Relaxed structures: MgAl2S4 on ZrNI

In the stack, the two sheets are strained by up to about 3% to share a cell.

The stack (Al14I14Mg7N14S28Zr14), relaxed in r2SCAN+rVV10:
91
Lattice="9.7964 0 0 4.8982 8.484 0 0 0 33.6326" pbc="T T F"
I 2.1 0.404 6.985
I 8.396 1.616 6.984
I 4.898 2.828 6.985
I 11.196 4.04 6.984
I 7.697 5.252 6.985
I 4.198 6.463 6.985
I 10.496 7.676 6.985
Zr 0 0 9.191
Zr 6.298 1.213 9.197
Zr 2.8 2.422 9.196
Zr 9.096 3.636 9.195
Zr 5.597 4.848 9.196
Zr 11.895 6.06 9.195
Zr 8.397 7.272 9.195
N 4.2 0.807 9.606
N 10.496 2.02 9.605
N 6.997 3.234 9.606
N 3.497 4.443 9.606
N 9.797 5.656 9.605
N 6.298 6.868 9.605
N 12.596 8.08 9.605
N 0.001 0 11.347
N 2.8 2.421 11.35
N 9.096 3.635 11.348
N 5.595 4.849 11.35
N 11.896 6.062 11.348
N 8.395 7.271 11.349
N 6.299 1.213 11.351
Zr 4.199 0.807 11.761
Zr 10.495 2.019 11.758
Zr 6.997 3.233 11.761
Zr 3.497 4.443 11.76
Zr 9.796 5.656 11.758
Zr 6.297 6.869 11.759
Zr 12.597 8.079 11.759
I 2.101 0.403 13.978
I 8.4 1.614 13.975
I 4.9 2.829 13.98
I 11.2 4.043 13.955
I 7.695 5.244 13.967
I 4.196 6.469 13.975
I 10.489 7.677 13.967
S 0.308 0.169 17.649
S 3.808 1.381 17.647
S 7.305 2.598 17.652
S 10.802 3.804 17.669
S 4.508 5.014 17.651
S 8.011 6.233 17.659
S 11.51 7.442 17.659
Al 5.907 0.98 18.6
Al 9.402 2.187 18.6
Al 3.111 3.399 18.599
Al 6.607 4.615 18.6
Al 10.108 5.828 18.605
Al 13.607 7.036 18.599
Al 7.307 8.252 18.599
S 5.912 0.979 20.758
S 9.411 2.188 20.756
S 3.105 3.4 20.756
S 6.607 4.612 20.756
S 10.103 5.829 20.76
S 13.608 7.038 20.756
S 7.307 8.252 20.756
Mg 0.313 0.17 22.139
Mg 3.807 1.376 22.141
Mg 7.332 2.607 22.14
Mg 10.804 3.81 22.136
Mg 4.499 5.013 22.137
Mg 7.996 6.232 22.139
Mg 11.509 7.442 22.139
S 8.008 0.577 23.517
S 1.711 1.788 23.517
S 5.21 2.996 23.515
S 8.708 4.215 23.517
S 12.204 5.423 23.517
S 5.905 6.631 23.517
S 9.409 7.844 23.518
Al 8.007 0.573 25.672
Al 1.71 1.787 25.673
Al 5.209 2.999 25.67
Al 8.706 4.208 25.673
Al 12.205 5.422 25.673
Al 5.909 6.634 25.673
Al 9.405 7.846 25.673
S 0.31 0.169 26.619
S 3.809 1.383 26.619
S 7.307 2.593 26.619
S 10.805 3.806 26.619
S 4.508 5.018 26.619
S 8.009 6.228 26.619
S 11.504 7.443 26.619
